Relaxed structures: P42/mnm Ti2N(110) on Pbam PbZrO3(011)

4 cells of Ti2N(110) on 1 of PbZrO3(011), with [001] along [100]; the film is strained by +3.0% and −2.8% in the plane and +0.4% along its normal. The learned potential PET-MAD placed the film on the substrate, for up to three pairs of terminations. DFT then relaxed up to 6 Å on each side of the interface, with the rest of the substrate held and the rest of the film rigid, and the same atoms of each slab alone.

The interface (32 N, 72 O, 24 Pb, 64 Ti and 24 Zr atoms), relaxed in r2SCAN+rVV10:
216
Lattice="5.8805 0 0 0 14.369 0 0 0 48" pbc="T T F"
O 1.962 10.779 6.759
O 0.887 3.331 7.07
Pb 0.787 1.227 7.503
Pb 1.995 8.685 7.498
O 4.571 1.221 8.176
Zr 1.446 4.715 8.323
Zr 1.52 11.809 8.324
O 3.116 5.752 8.375
O 4.006 8.548 8.411
O 5.697 12.729 8.752
O 0.09 5.978 8.908
O 2.853 13.033 9.072
O 1.382 10.15 9.456
Zr 4.314 6.905 9.599
Zr 4.43 14.151 9.619
Pb 4.3 3.116 9.684
O 1.877 3.508 9.864
Pb 4.558 10.308 9.869
O 0.413 0.813 10.267
O 3.366 1.279 10.705
O 2.672 7.774 10.804
O 5.533 8.262 10.825
O 4.085 5.456 11.225
Zr 1.476 2.117 11.385
Zr 1.469 9.303 11.42
Pb 1.73 5.789 11.533
Pb 1.137 13.052 11.487
O 4.64 13.194 11.578
O 3.015 10.55 12.04
O 0.057 10.751 12.017
O 5.811 3.183 12.258
O 2.872 3.146 12.661
O 1.622 0.632 12.863
Pb 4.129 0.967 13.096
Zr 4.46 4.531 13.08
Pb 4.649 8.094 13.056
Zr 4.36 11.719 13.075
O 1.176 8.431 13.289
O 2.759 5.789 13.63
O 5.699 6.011 13.784
O 0.182 12.675 14.061
O 3.122 12.897 14.215
O 4.705 10.255 14.556
Pb 1.752 3.35 14.749
Zr 1.52 6.967 14.77
Pb 1.231 10.592 14.789
Zr 1.42 14.155 14.765
O 4.259 3.685 14.982
O 2.94 1.213 15.284
O 0 1.095 15.454
O 2.94 8.07 15.756
O 0 7.952 15.926
O 1.319 5.481 16.229
Zr 4.46 2.199 16.44
Zr 4.36 9.38 16.445
Pb 4.172 12.943 16.421
Pb 4.692 5.816 16.461
O 1.764 13.28 16.655
O 0.182 10.638 16.995
O 3.122 10.86 17.149
O 2.759 3.154 17.426
O 5.699 3.377 17.58
O 4.116 0.735 17.921
Zr 1.52 4.634 18.13
Pb 1.189 8.198 18.115
Zr 1.42 11.816 18.135
Pb 1.709 1.071 18.154
O 4.562 8.533 18.347
O 0 6.062 18.65
O 2.94 5.944 18.82
O 0 12.919 19.121
O 2.94 12.801 19.291
O 1.622 10.33 19.594
Pb 4.649 3.423 19.786
Zr 4.36 7.048 19.806
Pb 4.129 10.665 19.826
Zr 4.46 14.229 19.81
O 1.176 3.759 20.02
O 2.759 1.118 20.36
O 5.699 1.34 20.515
O 0.182 8.003 20.791
O 3.122 8.225 20.946
O 4.705 5.584 21.286
Zr 1.52 2.295 21.501
Pb 1.231 5.92 21.52
Zr 1.42 9.483 21.496
Pb 1.752 13.047 21.48
O 4.144 13.432 21.731
O 2.936 10.961 21.919
O 5.834 10.793 22.061
O 3.026 3.437 22.239
O 0.089 3.276 22.669
Pb 4.479 0.899 23.071
Zr 4.428 4.652 23.147
Pb 4.23 8.149 23.068
O 1.739 0.916 23.161
Zr 4.42 11.806 23.221
O 1.746 8.408 23.371
O 0.256 5.783 23.869
O 2.99 5.853 24.042
O 5.662 13.307 23.98
O 2.674 12.651 24.204
O 4.281 10.111 24.311
Pb 1.485 3.751 24.654
O 4.198 3.512 24.84
Zr 1.489 14.173 24.807
Zr 1.607 7.153 24.914
O 3.107 0.656 25.835
O 0.014 7.902 25.927
O 0.215 1.007 26.03
O 3.087 8.128 26.033
Pb 1.809 11.064 26.043
Zr 4.428 2.134 26.204
Zr 4.646 9.516 26.225
Pb 4.624 12.341 26.932
Pb 5.407 4.845 27.035
O 1.686 6.322 27.4
O 1.63 13.351 27.391
O 2.997 2.351 27.759
O 0.266 9.59 27.804
Ti 3.025 0.329 27.942
Ti 0.124 0.362 27.997
Ti 0.23 7.622 27.984
Ti 3.138 7.601 27.998
Ti 1.672 2.766 29.206
Ti 4.522 2.766 29.187
Ti 4.583 10 29.219
Ti 1.593 9.96 29.303
N 1.598 0.613 29.394
N 4.537 0.571 29.384
N 0.199 4.153 29.374
Ti 1.663 5.62 29.404
N 1.664 7.827 29.435
N 4.6 7.78 29.397
Ti 1.608 12.77 29.45
N 3.084 4.241 29.494
N 3.069 11.348 29.458
N 0.155 11.422 29.535
Ti 4.57 5.602 29.636
Ti 4.543 12.79 29.723
Ti 3.086 0.634 30.791
Ti 0.14 0.659 30.79
Ti 0.162 7.793 30.809
Ti 3.126 7.835 30.803
Ti 0.152 4.004 31.499
Ti 3.107 3.991 31.523
Ti 3.096 11.171 31.545
Ti 0.151 11.171 31.553
Ti 1.633 6.207 32.845
Ti 1.623 13.404 32.833
Ti 4.564 13.404 32.844
N 0.153 0.477 32.883
N 3.094 0.475 32.887
N 4.574 4.049 32.91
N 1.624 4.066 32.906
Ti 4.571 6.211 32.854
N 0.163 7.653 32.894
N 3.101 7.655 32.89
N 4.563 11.232 32.933
N 1.627 11.253 32.931
Ti 1.623 1.934 32.962
Ti 4.566 1.93 32.967
Ti 1.632 9.112 32.972
Ti 4.569 9.107 32.98
Ti 0.157 4.062 34.32
Ti 3.097 4.062 34.32
Ti 0.157 11.247 34.32
Ti 3.097 11.247 34.32
Ti 0.157 0.47 34.984
Ti 3.097 0.47 34.984
Ti 0.157 7.654 34.984
Ti 3.097 7.654 34.984
N 1.627 0.465 36.38
N 4.567 0.465 36.38
Ti 1.627 2.602 36.392
Ti 4.567 2.602 36.392
N 0.156 4.059 36.392
N 3.096 4.059 36.392
Ti 1.627 5.516 36.39
Ti 4.567 5.516 36.39
N 1.627 7.65 36.38
N 4.567 7.65 36.38
Ti 1.627 9.787 36.392
Ti 4.567 9.787 36.392
N 0.156 11.244 36.392
N 3.096 11.244 36.392
Ti 1.627 12.7 36.39
Ti 4.567 12.7 36.39
Ti 0.156 0.467 37.783
Ti 3.097 0.467 37.783
Ti 0.156 7.652 37.783
Ti 3.097 7.652 37.783
Ti 0.156 4.059 38.471
Ti 3.097 4.059 38.471
Ti 0.156 11.243 38.471
Ti 3.097 11.243 38.471
Ti 1.627 1.886 39.819
Ti 4.567 1.886 39.819
Ti 1.627 6.228 39.825
Ti 4.567 6.228 39.825
Ti 1.627 9.071 39.819
Ti 4.567 9.071 39.819
Ti 1.627 13.412 39.825
Ti 4.567 13.412 39.825
N 0.155 0.463 39.915
N 3.095 0.463 39.915
N 1.626 4.058 39.912
N 4.566 4.058 39.912
N 0.155 7.647 39.915
N 3.095 7.647 39.915
N 1.626 11.242 39.912
N 4.566 11.242 39.912
Ti 0.157 4.051 41.218
Ti 3.097 4.051 41.218
Ti 0.157 11.235 41.218
Ti 3.097 11.235 41.218

The strained slab of P42/mnm Ti2N(110) alone (32 N and 64 Ti atoms), relaxed in r2SCAN+rVV10:
96
Lattice="5.8805 0 0 0 14.369 0 0 0 26.88" pbc="T T F"
Ti 0.162 0.403 6.93
Ti 3.102 0.403 6.93
Ti 0.162 7.587 6.929
Ti 3.103 7.587 6.929
N 1.632 0.405 8.225
N 4.573 0.405 8.225
Ti 1.632 2.583 8.209
Ti 4.573 2.583 8.209
N 0.162 3.997 8.155
N 3.103 3.997 8.155
Ti 1.632 5.41 8.214
Ti 4.573 5.41 8.214
N 1.632 7.589 8.225
N 4.573 7.589 8.225
Ti 1.632 9.768 8.209
Ti 4.573 9.768 8.209
N 0.162 11.181 8.155
N 3.103 11.181 8.155
Ti 1.632 12.595 8.214
Ti 4.573 12.595 8.214
Ti 0.162 0.407 9.628
Ti 3.102 0.407 9.628
Ti 0.162 7.591 9.628
Ti 3.102 7.591 9.628
Ti 0.162 3.992 10.301
Ti 3.102 3.992 10.301
Ti 0.162 11.177 10.301
Ti 3.102 11.177 10.301
N 0.162 0.402 11.698
N 3.102 0.402 11.698
Ti 1.632 1.859 11.699
Ti 4.572 1.859 11.699
N 1.632 3.994 11.702
N 4.573 3.994 11.702
Ti 1.632 6.13 11.696
Ti 4.572 6.13 11.696
N 0.162 7.587 11.698
N 3.102 7.587 11.698
Ti 1.632 9.043 11.699
Ti 4.572 9.043 11.699
N 1.632 11.179 11.702
N 4.573 11.179 11.702
Ti 1.632 13.315 11.696
Ti 4.573 13.315 11.696
Ti 0.162 3.995 13.11
Ti 3.103 3.995 13.11
Ti 0.162 11.179 13.11
Ti 3.103 11.179 13.11
Ti 0.162 0.402 13.773
Ti 3.102 0.402 13.773
Ti 0.162 7.587 13.773
Ti 3.102 7.587 13.773
N 1.632 0.398 15.169
N 4.572 0.398 15.169
Ti 1.632 2.535 15.182
Ti 4.572 2.535 15.182
N 0.161 3.992 15.181
N 3.101 3.992 15.181
Ti 1.632 5.448 15.18
Ti 4.572 5.448 15.18
N 1.632 7.582 15.169
N 4.572 7.582 15.169
Ti 1.632 9.719 15.182
Ti 4.572 9.719 15.182
N 0.161 11.176 15.181
N 3.101 11.176 15.181
Ti 1.632 12.633 15.18
Ti 4.572 12.633 15.18
Ti 0.162 0.4 16.572
Ti 3.102 0.4 16.572
Ti 0.162 7.584 16.572
Ti 3.102 7.584 16.572
Ti 0.162 3.991 17.261
Ti 3.102 3.991 17.261
Ti 0.162 11.176 17.261
Ti 3.102 11.176 17.261
Ti 1.633 1.819 18.608
Ti 4.573 1.819 18.608
Ti 1.632 6.16 18.615
Ti 4.572 6.16 18.615
Ti 1.633 9.003 18.608
Ti 4.573 9.003 18.608
Ti 1.632 13.345 18.615
Ti 4.572 13.345 18.615
N 0.16 0.395 18.704
N 3.101 0.395 18.704
N 1.631 3.99 18.702
N 4.572 3.99 18.702
N 0.16 7.58 18.704
N 3.101 7.58 18.704
N 1.631 11.175 18.702
N 4.572 11.175 18.702
Ti 0.162 3.983 20.007
Ti 3.103 3.983 20.007
Ti 0.162 11.168 20.007
Ti 3.103 11.168 20.007

The interface (32 N, 72 O, 24 Pb, 64 Ti and 24 Zr atoms), relaxed in r2SCAN+rVV10:
216
Lattice="5.8805 0 0 0 14.369 0 0 0 48" pbc="T T F"
O 1.962 10.779 6.971
O 0.887 3.331 7.282
Pb 0.787 1.227 7.714
Pb 1.995 8.685 7.71
O 4.571 1.221 8.387
Zr 1.446 4.715 8.535
Zr 1.52 11.809 8.536
O 3.116 5.752 8.587
O 4.006 8.548 8.623
O 5.697 12.729 8.964
O 0.09 5.978 9.12
O 2.853 13.033 9.284
O 1.382 10.15 9.668
Zr 4.314 6.905 9.811
Zr 4.43 14.151 9.831
Pb 4.3 3.116 9.896
O 1.877 3.508 10.076
Pb 4.558 10.308 10.081
O 0.413 0.813 10.478
O 3.366 1.279 10.917
O 2.672 7.774 11.016
O 5.533 8.262 11.037
O 4.085 5.456 11.437
Zr 1.476 2.117 11.597
Zr 1.469 9.303 11.631
Pb 1.73 5.789 11.745
Pb 1.137 13.052 11.699
O 4.64 13.194 11.79
O 0.057 10.751 12.229
O 3.015 10.55 12.251
O 5.811 3.183 12.47
O 2.872 3.146 12.873
O 1.622 0.632 13.075
Pb 4.129 0.967 13.307
Zr 4.46 4.531 13.292
Pb 4.649 8.094 13.268
Zr 4.36 11.719 13.287
O 1.176 8.431 13.501
O 2.759 5.789 13.842
O 5.699 6.011 13.996
O 0.182 12.675 14.273
O 3.122 12.897 14.427
O 4.705 10.255 14.767
Pb 1.752 3.35 14.961
Zr 1.52 6.967 14.982
Pb 1.231 10.592 15.001
Zr 1.42 14.155 14.977
O 4.259 3.685 15.194
O 2.94 1.213 15.496
O 0 1.095 15.666
O 2.94 8.07 15.968
O 0 7.952 16.138
O 1.319 5.481 16.44
Pb 4.172 12.943 16.633
Zr 4.46 2.199 16.652
Pb 4.692 5.816 16.673
Zr 4.36 9.38 16.657
O 1.764 13.28 16.866
O 0.182 10.638 17.207
O 3.122 10.86 17.361
O 2.759 3.154 17.638
O 5.699 3.377 17.792
O 4.116 0.735 18.133
Zr 1.52 4.634 18.342
Pb 1.189 8.198 18.326
Zr 1.42 11.816 18.347
Pb 1.709 1.071 18.366
O 4.562 8.533 18.559
O 0 6.062 18.861
O 2.94 5.944 19.032
O 0 12.919 19.333
O 2.94 12.801 19.503
O 1.622 10.33 19.806
Pb 4.649 3.423 19.998
Zr 4.36 7.048 20.017
Pb 4.129 10.665 20.038
Zr 4.46 14.229 20.022
O 1.176 3.759 20.232
O 2.759 1.118 20.572
O 5.699 1.34 20.727
O 0.182 8.003 21.003
O 3.122 8.225 21.158
O 4.705 5.584 21.498
Zr 1.52 2.295 21.713
Pb 1.231 5.92 21.732
Zr 1.42 9.483 21.708
Pb 1.752 13.047 21.692
O 4.301 13.309 21.914
O 2.94 10.817 22.306
O 5.814 10.686 22.353
O 3.018 3.395 22.569
O 5.858 3.324 22.749
O 1.296 0.69 23.07
Pb 4.626 1.257 23.175
Pb 4.326 8.207 23.176
Zr 4.4 4.654 23.408
Zr 4.471 11.909 23.427
O 1.595 8.607 23.718
O 0.117 6.145 23.926
O 3.076 6.233 24.068
O 2.819 12.781 24.372
O 0.112 12.731 24.505
O 4.351 10.245 24.835
Zr 1.503 7.083 24.974
Zr 1.465 14.348 24.991
Pb 1.581 10.952 25.09
O 3.058 1.168 25.166
O 4.394 3.761 25.212
O 5.834 1.244 25.445
Zr 4.321 2.148 26.294
O 0.018 7.735 26.545
Zr 4.603 9.311 26.524
O 2.88 8.134 26.698
Pb 1.232 4.241 26.755
O 1.323 14.017 27.278
O 0.284 10.361 27.385
Pb 3.882 12.257 27.543
O 2.792 1.856 27.679
Pb 4.226 4.997 27.73
O 1.43 6.014 28.384
Ti 5.843 7.182 28.462
Ti 2.781 7.395 28.451
Ti 2.705 0.208 28.55
Ti 5.847 14.115 28.555
Ti 2.814 2.971 29.218
Ti 5.749 10.426 29.175
Ti 5.731 3.032 29.28
Ti 2.826 10.323 29.255
Ti 1.365 5.459 30.386
N 4.273 3.217 30.63
N 1.34 3.269 30.563
Ti 4.295 5.429 30.621
N 2.822 6.899 30.58
N 5.768 6.88 30.567
N 4.267 10.437 30.603
N 1.332 10.474 30.563
Ti 1.346 12.601 30.631
Ti 4.263 12.591 30.569
N 2.808 14.036 30.631
N 5.741 14.02 30.643
Ti 1.343 8.337 30.734
Ti 4.301 8.314 30.654
Ti 1.323 1.085 30.792
Ti 4.283 1.083 30.795
Ti 2.791 3.335 32.023
Ti 5.766 3.32 32.024
Ti 2.809 10.48 32.032
Ti 5.733 10.472 32.024
Ti 2.811 6.783 32.681
Ti 5.756 6.782 32.675
Ti 2.808 13.948 32.707
Ti 5.741 13.946 32.708
Ti 1.338 1.772 34.1
Ti 4.278 1.772 34.1
N 2.808 3.226 34.1
N 5.748 3.226 34.1
Ti 1.337 4.682 34.1
Ti 4.278 4.682 34.1
N 1.338 6.82 34.101
N 4.278 6.82 34.101
Ti 1.338 8.956 34.1
Ti 4.278 8.956 34.1
N 2.808 10.411 34.1
N 5.748 10.411 34.1
Ti 1.337 11.867 34.1
Ti 4.278 11.867 34.1
N 1.338 14.004 34.101
N 4.278 14.004 34.101
Ti 2.808 6.819 35.519
Ti 5.748 6.819 35.519
Ti 2.808 14.003 35.519
Ti 5.748 14.003 35.519
Ti 2.808 3.227 36.183
Ti 5.748 3.227 36.183
Ti 2.808 10.411 36.183
Ti 5.748 10.411 36.183
Ti 1.337 1.09 37.566
Ti 4.277 1.09 37.566
N 1.338 3.223 37.567
N 4.278 3.223 37.567
Ti 1.337 5.357 37.566
Ti 4.277 5.357 37.566
N 2.806 6.816 37.607
N 5.747 6.816 37.607
Ti 1.337 8.274 37.566
Ti 4.277 8.274 37.566
N 1.338 10.407 37.567
N 4.278 10.407 37.567
Ti 1.337 12.541 37.566
Ti 4.277 12.541 37.566
N 2.806 14 37.607
N 5.747 14 37.607
Ti 2.808 3.223 38.983
Ti 5.748 3.223 38.983
Ti 2.808 10.408 38.983
Ti 5.748 10.408 38.983
Ti 2.808 6.814 39.714
Ti 5.749 6.814 39.714
Ti 2.808 13.998 39.714
Ti 5.749 13.998 39.714
Ti 1.339 1.776 40.934
Ti 4.279 1.776 40.934
Ti 1.338 4.666 40.936
Ti 4.278 4.666 40.936
Ti 1.339 8.961 40.934
Ti 4.279 8.961 40.934
Ti 1.338 11.851 40.936
Ti 4.278 11.851 40.936
N 1.337 6.813 40.966
N 4.278 6.813 40.966
N 1.337 13.998 40.966
N 4.278 13.998 40.966
N 2.806 3.22 41.145
N 5.746 3.22 41.145
N 2.806 10.405 41.145
N 5.746 10.405 41.145

The strained slab of P42/mnm Ti2N(110) alone (32 N and 64 Ti atoms), relaxed in r2SCAN+rVV10:
96
Lattice="5.8805 0 0 0 14.369 0 0 0 25.6" pbc="T T F"
Ti 0.001 6.697 6.606
Ti 2.941 6.698 6.606
Ti 0.001 13.882 6.606
Ti 2.941 13.882 6.606
Ti 0.001 3.162 7.109
Ti 2.941 3.162 7.109
Ti 0.001 10.346 7.109
Ti 2.941 10.346 7.109
N 1.471 3.144 8.425
N 4.411 3.144 8.425
N 1.471 10.329 8.425
N 4.411 10.329 8.425
Ti 1.471 1.021 8.5
Ti 4.411 1.021 8.5
Ti 1.471 5.266 8.519
Ti 4.411 5.266 8.519
Ti 1.471 8.206 8.501
Ti 4.411 8.206 8.501
Ti 1.471 12.451 8.519
Ti 4.411 12.451 8.519
N 0.001 6.74 8.559
N 2.941 6.74 8.559
N 0.001 13.925 8.559
N 2.941 13.925 8.559
Ti 0.001 3.141 9.89
Ti 2.941 3.141 9.89
Ti 0.001 10.326 9.89
Ti 2.941 10.326 9.89
Ti 0.001 6.746 10.58
Ti 2.941 6.746 10.58
Ti 0.001 13.931 10.58
Ti 2.941 13.931 10.58
Ti 1.471 1.694 11.979
Ti 4.412 1.694 11.979
N 0 3.148 11.98
N 2.941 3.148 11.98
Ti 1.471 4.604 11.98
Ti 4.411 4.604 11.98
N 1.471 6.742 11.98
N 4.411 6.742 11.98
Ti 1.471 8.879 11.979
Ti 4.412 8.879 11.979
N 0 10.333 11.98
N 2.941 10.333 11.98
Ti 1.471 11.789 11.98
Ti 4.411 11.789 11.98
N 1.471 13.926 11.98
N 4.411 13.926 11.98
Ti 0.001 6.741 13.398
Ti 2.941 6.741 13.398
Ti 0.001 13.926 13.398
Ti 2.941 13.926 13.398
Ti 0.001 3.149 14.062
Ti 2.941 3.149 14.062
Ti 0.001 10.333 14.062
Ti 2.941 10.333 14.062
Ti 1.47 1.012 15.445
Ti 4.411 1.012 15.445
N 1.471 3.145 15.446
N 4.411 3.145 15.446
Ti 1.47 5.279 15.446
Ti 4.411 5.279 15.446
Ti 1.47 8.197 15.445
Ti 4.411 8.197 15.445
N 1.471 10.329 15.446
N 4.411 10.329 15.446
Ti 1.47 12.463 15.446
Ti 4.411 12.463 15.446
N 2.94 6.738 15.487
N 5.88 6.738 15.487
N 2.94 13.922 15.487
N 5.88 13.922 15.487
Ti 0.001 3.145 16.863
Ti 2.941 3.145 16.863
Ti 0.001 10.33 16.863
Ti 2.941 10.33 16.863
Ti 0.001 6.736 17.594
Ti 2.942 6.736 17.594
Ti 0.001 13.921 17.594
Ti 2.942 13.921 17.594
Ti 1.472 1.699 18.813
Ti 4.412 1.699 18.813
Ti 1.471 4.588 18.816
Ti 4.411 4.588 18.816
N 1.471 6.736 18.846
N 4.411 6.736 18.846
Ti 1.472 8.883 18.813
Ti 4.412 8.883 18.813
Ti 1.471 11.773 18.816
Ti 4.411 11.773 18.816
N 1.471 13.92 18.846
N 4.411 13.92 18.846
N 2.939 3.142 19.024
N 5.88 3.142 19.024
N 2.939 10.327 19.024
N 5.88 10.327 19.024
